Relaxed structures from a DFT study of an O vacancy near the interface of amorphous Al2O3 on amorphous InGaZnO4

They can include metastable forms and reference structures, such as a clean host or a free molecule. Learned potentials proposed many of the starting structures, and made any amorphous part.

A periodic cell (Al52Ga20In20O157Zn20, charge +2), relaxed in r2SCAN:
269
Lattice="11 0 0 0 11 0 0 0 25.6374" pbc="T T T"
O 0.277 9.887 0.242
Ga 8.282 3.702 0.338
O 7.513 9.507 0.265
In 2.503 3.877 0.498
Zn 3.536 0.57 0.718
O 5.678 7.199 0.713
Zn 6.986 0.326 0.755
Ga 5.753 5.301 1.003
In 9.376 9.066 0.997
In 3.554 7.487 1.092
O 5.894 3.247 1.189
O 8.938 5.261 1.185
In 10.925 6.115 1.209
O 1.381 7.695 1.167
O 3.854 5.29 1.389
Zn 10.951 2.857 1.636
O 0.396 0.935 1.739
O 3.057 2.19 1.726
O 9.03 2.577 1.668
O 3.343 9.879 1.729
Zn 1.447 9.613 1.838
O 0.896 4.43 2.187
O 6.1 0.557 2.543
O 9.542 7.572 2.529
O 8.796 10.55 2.457
Ga 5.956 2.388 2.762
O 6.273 5.47 2.86
Zn 8.406 5.806 2.999
Ga 10.363 0.247 3.062
O 4.111 7.572 3.131
Zn 4.278 4.78 3.269
Ga 2.896 2.044 3.536
O 0.393 9.692 3.539
Zn 8.964 2.84 3.555
In 4.148 9.77 3.645
O 0.819 6.641 3.727
O 4.577 2.898 3.931
Ga 10.593 7.988 3.996
O 7.138 2.862 4.117
Ga 0.869 4.78 4.081
In 7.338 10.7 4.064
O 9.777 4.516 4.176
In 5.94 7.093 4.22
O 1.53 2.955 4.349
Zn 2.609 7.08 4.263
O 2.978 0.426 4.434
O 5.976 9.179 4.367
O 10.036 1.346 4.516
O 2.955 5.194 4.589
O 7.895 6.566 4.926
Zn 1.544 10.201 5.083
O 2.855 8.778 5.163
O 8.679 9.858 5.412
Ga 5.987 2.572 5.624
Zn 0.276 2.588 5.741
O 6.656 0.839 5.789
O 10.502 7.972 5.814
In 8.744 4.747 5.976
O 0.748 4.837 6.122
O 5.043 6.711 6.095
In 9.635 0.381 6.427
In 2.786 4.102 6.391
O 4.331 2.473 6.547
In 8.5 8.017 6.494
O 0.638 10.679 6.694
O 6.941 3.894 6.753
Zn 0.289 6.533 6.846
Zn 3.032 0.958 6.878
O 9.683 2.745 6.932
In 3.878 8.214 6.913
O 1.632 2.428 7.175
O 4.215 10.342 7.21
Zn 5.671 5.4 7.356
O 9.215 6.151 7.473
O 1.714 7.701 7.635
In 6.384 10.77 7.572
O 7.004 8.726 7.735
O 4.016 4.562 8.042
Ga 0.796 9.329 7.95
O 8.424 0.404 8.099
In 8.041 2.524 8.427
O 6.09 1.868 8.623
Ga 4.434 2.74 8.552
In 0.201 3.129 8.717
O 10.138 9.101 8.737
O 3.414 1.148 8.999
O 4.28 8.274 8.982
Ga 3.924 10.202 9.149
Zn 8.354 5.589 9.199
O 6.239 5.905 9.193
O 2.026 9.802 9.303
O 10.943 1.185 9.421
O 9.245 3.882 9.474
Zn 2.282 7.587 9.582
In 6.369 8.156 9.679
O 5.753 10.361 9.7
Zn 1.694 0.637 9.937
O 1.624 3.963 9.947
In 9.425 10.951 10.008
Ga 10.024 7.969 10.246
Ga 4.803 5.271 10.302
O 8.322 7.191 10.313
O 4.522 3.423 10.36
O 0.511 6.946 10.389
Zn 6.143 1.186 10.529
O 8.089 1.505 10.518
O 3.332 6.415 10.664
Ga 2.835 3.079 11.15
O 9.8 9.434 11.382
O 2.145 1.453 11.594
In 1.123 5.333 11.616
In 9.125 2.791 11.794
O 3.408 9.338 11.779
Ga 4.269 7.508 11.937
O 5.933 8.498 11.929
O 5.508 5.932 11.953
Zn 7.577 6.332 12.078
O 5.229 1.198 12.185
O 10.909 3.662 12.226
O 8.132 4.554 12.376
Zn 4.968 10.32 12.438
O 2.808 4.309 12.484
O 10.109 1.031 12.731
Ga 0.939 1.263 12.974
Ga 9.826 9.008 13.188
O 8.332 7.798 13.261
Ga 2.298 9.09 13.276
Zn 4.339 4.931 13.41
O 0.557 8.277 13.421
O 3.296 7.327 13.459
Ga 5.915 2.038 13.64
O 0.492 5.627 13.628
O 7.78 2.18 13.68
Ga 6.709 8.466 13.79
O 1.574 10.758 13.825
O 5.863 3.846 13.951
Al 7.734 4.071 14.036
Al 0.041 3.984 14.055
O 6.235 10.21 14.054
O 0.987 2.499 14.292
Al 0.623 6.987 14.662
O 9.52 9.963 14.696
In 9.308 1.084 14.791
O 9.411 3.756 14.826
O 7.474 5.599 15.007
O 3.14 9.238 15.046
O 5.737 7.621 15.208
O 5.306 1.468 15.33
O 4.142 5.701 15.322
Al 3.66 7.514 15.298
Al 1.972 10.457 15.572
O 1.991 6.775 15.699
O 10.222 7.259 15.671
Al 6.168 10.951 15.663
O 3.074 3.41 15.804
Al 5.838 5.708 15.816
Al 1.413 2.517 16.05
O 0.662 4.265 16.029
Al 8.642 6.513 16.049
Al 2.455 5.054 16.066
O 7.801 0.352 16.206
Al 9.858 8.995 16.201
O 2.267 0.999 16.28
O 0.546 9.666 16.339
Al 4.6 2.773 16.387
O 8.177 8.261 16.353
O 10.546 1.874 16.46
Al 9.819 3.571 16.66
O 5.764 4.105 16.735
O 5.536 9.763 16.79
Al 6.515 8.232 16.931
O 8.083 2.813 17.248
O 8.927 5.145 17.176
O 3.958 7.676 17.283
O 6.65 6.399 17.354
Al 7.281 4.325 17.614
O 2.777 10.194 17.719
Al 7.894 1.159 17.775
O 2.516 5.219 17.838
O 4.318 1.952 17.911
Al 4.215 9.313 17.863
O 1.55 2.581 18.043
Al 1.048 9.606 18.043
Al 2.662 1.069 18.125
Al 2.736 6.881 18.33
O 10.159 9.102 18.424
O 10.331 3.517 18.488
Al 10.894 1.787 18.628
Al 1.164 4.303 18.641
O 1.378 7.969 18.557
O 6.487 0.54 18.657
O 9.326 0.809 18.741
O 6.733 8.505 18.716
O 0.871 0.198 18.826
O 0.128 5.752 18.881
Al 7.202 6.79 19.142
Al 9.462 5.055 19.192
Al 10.701 7.445 19.235
O 7.46 4.757 19.323
O 8.947 6.848 19.302
Al 5.126 1.534 19.468
Al 9.485 10.286 19.617
O 4.561 9.355 19.654
Al 6.388 9.979 19.795
O 3.353 0.921 19.885
O 3.452 6.743 19.947
O 1.881 4.239 20.348
O 0.45 1.91 20.445
O 5.949 6.402 20.358
O 5.981 2.82 20.474
O 8.007 10.16 20.507
Al 0.978 0.194 20.709
Al 4.84 7.775 20.748
Al 6.155 4.638 20.789
O 5.578 0.368 20.892
O 9.762 4.723 20.927
O 2.097 9.774 20.87
Al 3.777 10.514 20.948
O 0.104 7.498 20.974
Al 2.944 5.478 21.065
O 10.461 10.33 21.052
Al 1.288 3 21.48
O 6.195 8.786 21.491
O 4.374 4.593 21.678
Al 6.585 1.675 21.833
Al 0.037 5.802 21.784
Al 1.668 8.171 21.759
O 3.604 8.198 22.031
Al 7.591 9.626 22.141
O 1.798 6.273 22.154
O 8.259 2.353 22.264
O 7.194 4.867 22.302
Al 8.883 4.197 22.385
O 0.987 0.457 22.543
O 2.674 2.464 22.533
O 0.392 3.956 22.637
O 3.877 10.942 22.779
Al 4.13 3.377 22.947
Al 10.61 10.221 22.851
O 6.995 0.112 23.035
O 9.06 9.081 23.004
O 9.774 5.94 23.083
O 5.592 2.388 23.165
Al 2.462 0.845 23.314
O 0.764 8.835 23.28
Al 6.594 5.773 23.701
O 5.029 6.441 23.708
Al 4.137 7.905 23.655
Al 9.273 7.459 23.761
Al 5.354 10.837 23.778
Al 8.694 1.709 23.871
O 9.996 0.523 24.203
O 9.306 3.536 24.247
O 7.579 7.18 24.234
Al 0.084 3.938 24.334
O 5.33 9.129 24.281
O 4.047 3.468 24.733
O 2.825 8.038 24.809
O 2.154 0.531 24.988
Al 1.03 8.364 25.013
Al 5.698 2.618 25.051
O 6.714 4.622 25.088
O 7.502 1.959 25.195
O 0.979 5.151 25.233
O 10.26 7.629 25.242
Al 6.527 8.231 25.223
O 5.205 0.796 25.301
O 0.592 2.575 25.361
Al 0.435 0.724 25.49

A periodic cell (Al52Ga20In20O157Zn20), relaxed in r2SCAN:
269
Lattice="11 0 0 0 11 0 0 0 25.6374" pbc="T T T"
O 7.573 9.472 0.245
Ga 8.297 3.74 0.324
O 0.281 9.915 0.262
In 2.571 3.957 0.498
Zn 6.941 0.248 0.696
Zn 3.546 0.553 0.7
O 5.73 7.168 0.694
Ga 5.697 5.287 1.111
O 8.959 5.321 1.107
In 3.584 7.508 1.099
O 1.389 7.713 1.142
In 9.41 9.078 1.083
O 5.853 3.232 1.199
In 10.941 6.143 1.175
O 3.84 5.381 1.339
O 9.069 2.662 1.64
O 3.349 9.81 1.597
O 3.072 2.225 1.653
Zn 10.977 2.895 1.657
O 0.407 0.973 1.76
Zn 1.471 9.628 1.863
O 0.9 4.483 2.211
O 5.836 0.311 2.368
O 8.797 10.599 2.483
Ga 5.81 2.137 2.612
O 9.629 7.522 2.575
O 6.394 5.526 2.934
Zn 8.471 5.748 2.982
Ga 10.371 0.3 3.109
O 4.318 7.691 3.099
Ga 2.821 2.06 3.448
Zn 8.855 2.868 3.546
O 0.394 9.717 3.516
In 4.297 9.879 3.483
O 1.089 6.744 3.721
O 7.143 2.121 3.893
O 4.583 2.708 3.915
Zn 4.96 4.704 4.035
Ga 1.31 4.905 4
Ga 10.738 7.961 4.004
O 2.925 0.381 4.118
In 7.394 10.939 4.159
O 9.285 4.544 4.33
Zn 2.917 7.128 4.323
In 6.091 7.329 4.287
O 1.607 3.03 4.397
O 6.072 9.376 4.418
O 10.096 1.457 4.513
O 3.174 5.185 4.611
Zn 1.632 10.225 5.004
O 2.982 8.877 5.118
O 7.903 6.851 5.203
O 8.774 10.066 5.509
Ga 5.623 2.378 5.553
Zn 0.067 2.975 5.672
O 6.061 4.202 5.722
O 10.615 8.052 5.8
O 6.468 0.827 5.933
O 0.778 4.947 5.936
O 4.957 6.874 6.041
In 8.176 4.874 6.093
In 2.707 4.056 6.415
In 9.803 0.504 6.542
O 4.052 2.336 6.616
In 8.676 8.264 6.666
O 0.894 10.782 6.713
Zn 0.262 6.544 6.873
In 3.871 8.353 6.95
Zn 2.672 0.94 7.147
O 9.72 2.574 7.065
O 1.428 2.557 7.209
Zn 5.478 5.457 7.247
O 4.126 10.414 7.361
O 1.782 7.736 7.618
In 6.334 10.822 7.707
O 7.013 8.811 7.826
Ga 0.867 9.351 7.909
O 9.624 6.726 8.024
O 3.924 4.55 8.06
O 8.388 0.418 8.15
In 8.089 2.539 8.489
O 6.075 2.014 8.591
Ga 4.345 2.735 8.559
O 10.155 9.266 8.575
In 0.182 3.099 8.826
Zn 8.285 5.521 8.928
O 3.303 1.198 9.123
O 6.101 5.897 9.081
O 4.28 8.302 9.067
Ga 3.884 10.218 9.276
O 1.992 9.79 9.371
O 10.903 1.171 9.576
O 9.299 3.886 9.584
Zn 2.231 7.606 9.595
In 6.348 8.092 9.677
Ga 9.927 7.767 9.804
O 5.682 10.476 9.823
O 1.664 3.923 9.997
In 9.351 10.901 10.009
Zn 1.617 0.563 10.099
Ga 4.731 5.264 10.236
O 8.203 7.074 10.258
O 4.518 3.407 10.378
O 0.489 6.963 10.369
Zn 6.084 1.348 10.543
O 8.044 1.517 10.556
O 3.258 6.4 10.68
Ga 2.849 3.036 11.197
O 9.715 9.247 11.176
In 1.163 5.351 11.574
O 2.177 1.415 11.694
In 9.16 2.825 11.724
O 3.397 9.361 11.786
O 5.479 5.927 11.892
Ga 4.243 7.505 11.912
O 5.904 8.496 11.933
Zn 7.582 6.266 11.986
O 5.204 1.231 12.229
O 10.935 3.667 12.213
O 8.112 4.508 12.395
Zn 5.026 10.331 12.351
O 2.818 4.286 12.515
O 10.109 1.047 12.723
Ga 0.931 1.248 13.023
Ga 9.8 8.892 12.975
O 8.302 7.717 13.223
Ga 2.299 9.11 13.284
Zn 4.368 4.925 13.372
O 0.561 8.266 13.379
O 3.303 7.341 13.459
O 0.553 5.603 13.608
Ga 5.912 2.036 13.68
O 7.771 2.166 13.754
Ga 6.7 8.435 13.752
O 1.534 10.74 13.887
O 5.86 3.845 13.988
Al 0.046 3.979 14.013
O 6.248 10.186 14.049
Al 7.745 4.045 14.052
O 0.989 2.511 14.309
O 9.485 9.908 14.481
Al 0.649 6.973 14.609
In 9.307 1.039 14.752
O 9.436 3.79 14.82
O 7.467 5.566 15.029
O 3.104 9.214 15.076
O 5.744 7.606 15.206
O 4.137 5.688 15.32
Al 3.658 7.497 15.292
O 5.326 1.448 15.374
O 10.208 7.221 15.571
Al 1.939 10.423 15.634
O 1.984 6.762 15.694
Al 6.188 10.922 15.656
O 3.074 3.392 15.824
Al 5.832 5.685 15.818
Al 9.823 8.966 15.944
Al 8.649 6.48 16.033
Al 1.405 2.512 16.062
O 0.667 4.257 16.079
Al 2.454 5.042 16.064
O 7.841 0.28 16.206
O 2.24 0.986 16.296
O 8.198 8.246 16.333
O 10.532 1.859 16.442
Al 4.597 2.756 16.41
O 0.434 9.667 16.357
Al 9.832 3.564 16.644
O 5.75 4.096 16.77
O 5.53 9.747 16.785
Al 6.525 8.221 16.92
O 8.078 2.789 17.219
O 8.933 5.133 17.18
O 3.961 7.655 17.278
O 6.659 6.395 17.354
Al 7.291 4.303 17.613
O 2.717 10.146 17.68
Al 7.911 1.133 17.76
O 2.523 5.21 17.839
Al 4.185 9.301 17.837
O 4.294 1.925 17.924
Al 2.628 1.041 18.137
O 1.538 2.572 18.055
Al 0.959 9.574 18.076
Al 2.739 6.871 18.327
O 10.317 3.503 18.489
O 1.374 7.937 18.545
O 6.492 0.529 18.64
Al 10.89 1.784 18.648
Al 1.159 4.3 18.628
O 10.206 9.093 18.623
O 6.758 8.503 18.704
O 0.876 0.202 18.834
O 9.327 0.807 18.759
O 0.123 5.738 18.902
Al 7.209 6.784 19.135
Al 9.462 5.036 19.214
O 7.47 4.727 19.324
O 8.945 6.821 19.33
Al 10.699 7.434 19.284
Al 5.12 1.508 19.466
O 4.553 9.338 19.627
Al 9.479 10.304 19.679
Al 6.385 9.966 19.785
O 3.337 0.881 19.885
O 3.459 6.737 19.944
O 1.885 4.237 20.341
O 5.954 6.385 20.339
O 0.451 1.915 20.454
O 5.985 2.797 20.46
O 7.987 10.179 20.525
Al 0.978 0.197 20.727
Al 4.845 7.759 20.739
Al 6.159 4.621 20.783
O 5.566 0.347 20.877
O 2.07 9.754 20.865
Al 3.762 10.472 20.949
O 9.771 4.7 20.951
O 0.112 7.471 21.015
Al 2.952 5.471 21.057
O 10.44 10.387 21.11
Al 1.306 2.998 21.48
O 6.199 8.769 21.465
O 4.384 4.579 21.642
Al 6.591 1.652 21.826
Al 0.059 5.777 21.82
Al 1.666 8.167 21.785
O 3.619 8.227 22.018
Al 7.585 9.61 22.147
O 1.831 6.271 22.165
O 8.261 2.333 22.261
O 7.189 4.854 22.305
Al 8.869 4.184 22.394
O 1.009 0.471 22.548
O 2.702 2.456 22.506
O 0.445 3.971 22.647
O 3.873 10.926 22.772
Al 4.148 3.376 22.925
Al 10.611 10.245 22.889
O 6.977 0.096 23.021
O 9.057 9.075 23.006
O 5.614 2.402 23.139
O 9.795 5.937 23.105
Al 2.478 0.856 23.32
O 0.768 8.855 23.293
O 5.03 6.428 23.641
Al 4.149 7.897 23.648
Al 6.584 5.747 23.723
Al 9.283 7.46 23.776
Al 5.347 10.819 23.766
Al 8.704 1.718 23.882
O 10.001 0.531 24.204
O 9.311 3.538 24.213
O 7.585 7.153 24.21
Al 0.097 3.937 24.34
O 5.364 9.111 24.274
O 4.061 3.48 24.696
O 2.835 8.041 24.784
O 2.15 0.545 24.983
Al 5.717 2.651 25.033
Al 1.049 8.396 25.03
O 6.695 4.589 25.107
O 5.195 0.813 25.247
O 7.505 1.947 25.197
O 0.992 5.151 25.229
Al 6.564 8.206 25.223
O 10.263 7.665 25.25
O 0.574 2.582 25.365
Al 0.443 0.747 25.523

A periodic cell (Al52Ga20In20O157Zn20, charge +2), relaxed in HSE06:
269
Lattice="11 0 0 0 11 0 0 0 25.6374" pbc="T T T"
O 0.251 9.878 0.221
Ga 8.273 3.702 0.325
O 7.505 9.495 0.255
In 2.5 3.877 0.476
Zn 6.97 0.317 0.741
Zn 3.516 0.574 0.694
O 5.652 7.208 0.679
Ga 5.738 5.312 0.981
In 9.362 9.05 0.976
In 3.541 7.485 1.072
O 1.372 7.688 1.138
O 5.889 3.253 1.177
O 8.942 5.258 1.157
In 10.919 6.105 1.17
O 3.841 5.295 1.36
Zn 10.942 2.852 1.607
O 0.363 0.923 1.708
O 3.001 2.189 1.694
O 9.016 2.596 1.669
O 3.325 9.895 1.731
Zn 1.431 9.616 1.807
O 0.867 4.438 2.172
O 6.138 0.583 2.539
O 9.554 7.56 2.497
O 8.793 10.506 2.457
Ga 5.95 2.401 2.757
O 6.261 5.503 2.829
Ga 10.346 0.236 3.04
Zn 8.392 5.816 2.963
O 4.095 7.582 3.105
Zn 4.265 4.768 3.236
Ga 2.877 2.045 3.508
O 0.391 9.69 3.518
Zn 8.946 2.834 3.561
In 4.115 9.766 3.637
O 0.833 6.641 3.719
O 4.54 2.896 3.869
Ga 10.605 7.981 3.956
In 7.332 10.686 4.05
O 7.111 2.905 4.118
Ga 0.857 4.786 4.063
O 9.756 4.519 4.18
In 5.917 7.104 4.199
O 1.519 2.966 4.323
Zn 2.618 7.073 4.261
O 5.952 9.189 4.316
O 2.959 0.43 4.423
O 10.025 1.336 4.486
O 2.978 5.195 4.582
O 7.867 6.587 4.898
Zn 1.523 10.195 5.076
O 2.852 8.78 5.161
O 8.651 9.874 5.421
Zn 0.284 2.61 5.731
Ga 6.046 2.577 5.653
O 6.715 0.849 5.795
O 10.477 7.966 5.765
In 8.723 4.787 5.949
O 0.765 4.856 6.096
O 5.057 6.752 6.088
In 9.622 0.399 6.405
In 2.796 4.102 6.361
In 8.488 8.02 6.445
O 4.38 2.488 6.518
O 0.608 10.669 6.684
Zn 3.091 0.987 6.835
O 6.972 3.919 6.755
Zn 0.299 6.56 6.812
O 9.708 2.686 6.925
In 3.883 8.238 6.899
O 1.66 2.445 7.156
O 4.265 10.362 7.17
Zn 5.662 5.426 7.36
O 9.208 6.174 7.431
O 1.708 7.731 7.641
In 6.436 10.768 7.565
O 7.054 8.737 7.744
O 4.018 4.554 7.993
Ga 0.818 9.368 7.974
O 8.453 0.409 8.109
In 8.084 2.525 8.435
Ga 4.466 2.764 8.542
O 6.131 1.909 8.631
In 0.221 3.104 8.711
O 10.187 9.131 8.799
O 4.311 8.311 8.941
O 3.452 1.169 8.971
Ga 3.965 10.233 9.091
Zn 8.39 5.614 9.17
O 6.248 5.929 9.199
O 2.08 9.832 9.291
O 9.28 3.903 9.41
O 10.995 1.183 9.453
Zn 2.3 7.592 9.581
In 6.38 8.163 9.666
O 5.783 10.377 9.669
Zn 1.756 0.652 9.967
O 1.592 3.979 9.959
In 9.47 10.951 9.996
O 4.511 3.464 10.343
Ga 4.849 5.296 10.344
O 8.35 7.192 10.318
Ga 10.043 7.988 10.286
O 0.531 6.965 10.437
Zn 6.199 1.179 10.522
O 8.152 1.507 10.531
O 3.411 6.473 10.642
Ga 2.83 3.129 11.14
O 9.795 9.453 11.414
O 2.164 1.499 11.618
In 1.071 5.324 11.636
O 3.408 9.346 11.834
In 9.128 2.754 11.873
O 5.941 8.511 11.917
O 5.536 5.945 11.988
Ga 4.282 7.534 11.956
Zn 7.606 6.321 12.088
O 5.292 1.202 12.185
O 10.894 3.665 12.259
O 8.138 4.532 12.396
O 2.809 4.373 12.454
Zn 4.967 10.339 12.457
O 10.142 1.045 12.813
Ga 0.977 1.277 13.016
Ga 9.825 9.01 13.215
O 8.328 7.806 13.271
Ga 2.302 9.085 13.317
Zn 4.342 4.95 13.423
O 3.321 7.326 13.481
O 0.558 8.283 13.459
O 0.474 5.632 13.648
Ga 5.929 2.043 13.657
O 7.794 2.178 13.715
Ga 6.705 8.466 13.792
O 1.598 10.765 13.857
O 5.868 3.847 13.968
Al 0.043 3.989 14.085
Al 7.739 4.072 14.06
O 6.228 10.202 14.073
O 1.026 2.532 14.31
Al 0.618 6.984 14.688
O 9.516 9.955 14.727
In 9.314 1.07 14.83
O 9.416 3.764 14.851
O 7.481 5.595 15.029
O 3.134 9.224 15.077
O 5.748 7.615 15.218
O 5.308 1.466 15.337
O 4.148 5.698 15.345
Al 3.663 7.505 15.315
Al 1.979 10.452 15.607
O 1.995 6.763 15.709
O 10.217 7.252 15.696
Al 6.166 10.949 15.676
O 3.082 3.412 15.83
Al 5.844 5.699 15.828
Al 1.42 2.525 16.07
O 0.667 4.267 16.056
Al 2.461 5.052 16.088
Al 8.635 6.511 16.079
O 7.793 0.362 16.218
Al 9.861 8.983 16.221
O 2.265 1.002 16.297
Al 4.606 2.769 16.401
O 8.18 8.256 16.38
O 0.544 9.66 16.355
O 10.548 1.877 16.463
Al 9.821 3.57 16.675
O 5.771 4.098 16.748
O 5.537 9.758 16.798
Al 6.511 8.224 16.938
O 8.929 5.14 17.197
O 8.088 2.813 17.268
O 3.958 7.671 17.294
O 6.658 6.391 17.36
Al 7.285 4.324 17.625
O 2.773 10.189 17.715
Al 7.891 1.16 17.788
O 4.319 1.945 17.92
O 2.511 5.221 17.856
Al 4.213 9.31 17.864
Al 2.661 1.067 18.133
O 1.549 2.58 18.054
Al 1.046 9.6 18.055
Al 2.734 6.882 18.339
O 10.16 9.096 18.429
O 10.336 3.516 18.497
Al 10.898 1.786 18.631
Al 1.156 4.303 18.644
O 1.376 7.965 18.57
O 6.487 0.538 18.665
O 9.331 0.805 18.738
O 6.713 8.491 18.722
O 0.87 0.195 18.829
O 0.123 5.751 18.891
Al 7.197 6.781 19.149
Al 9.458 5.056 19.195
Al 10.695 7.441 19.242
O 7.451 4.758 19.331
O 8.941 6.845 19.303
Al 5.122 1.524 19.474
Al 9.485 10.285 19.613
O 4.553 9.356 19.653
Al 6.381 9.971 19.798
O 3.354 0.911 19.885
O 3.456 6.74 19.95
O 1.877 4.24 20.35
O 0.453 1.906 20.443
O 5.947 6.398 20.367
O 5.971 2.818 20.475
O 8.006 10.153 20.495
Al 0.972 0.191 20.708
Al 4.84 7.776 20.744
Al 6.148 4.635 20.792
O 5.576 0.366 20.894
O 9.753 4.721 20.926
O 2.087 9.772 20.867
Al 3.768 10.503 20.946
O 0.095 7.494 20.976
O 10.454 10.329 21.047
Al 2.942 5.478 21.065
Al 1.286 3 21.474
O 6.192 8.795 21.477
O 4.365 4.587 21.681
Al 6.581 1.677 21.826
Al 0.033 5.795 21.776
Al 1.659 8.168 21.752
O 3.6 8.21 22.018
O 1.793 6.277 22.143
Al 7.587 9.633 22.13
O 8.247 2.359 22.255
O 7.185 4.865 22.302
Al 8.873 4.203 22.383
O 0.975 0.453 22.535
O 2.664 2.458 22.53
O 0.391 3.961 22.625
Al 10.601 10.218 22.843
O 3.868 10.946 22.769
Al 4.124 3.362 22.938
O 6.999 0.119 23.024
O 9.052 9.079 22.99
O 9.767 5.937 23.071
O 5.58 2.369 23.161
Al 2.448 0.838 23.301
O 0.754 8.833 23.269
Al 4.133 7.928 23.642
Al 6.585 5.781 23.692
O 5.034 6.471 23.686
Al 9.268 7.458 23.742
Al 5.352 10.86 23.757
Al 8.681 1.711 23.856
O 9.979 0.522 24.182
O 9.298 3.535 24.23
O 7.575 7.184 24.218
Al 0.076 3.924 24.317
O 5.329 9.15 24.259
O 4.044 3.466 24.72
O 2.822 8.05 24.799
O 2.132 0.517 24.969
Al 5.693 2.619 25.046
Al 1.021 8.365 24.997
O 6.703 4.633 25.079
O 7.496 1.966 25.182
O 0.978 5.123 25.22
O 10.254 7.624 25.221
Al 6.513 8.234 25.194
O 5.199 0.798 25.293
O 0.573 2.562 25.337
Al 0.415 0.717 25.467
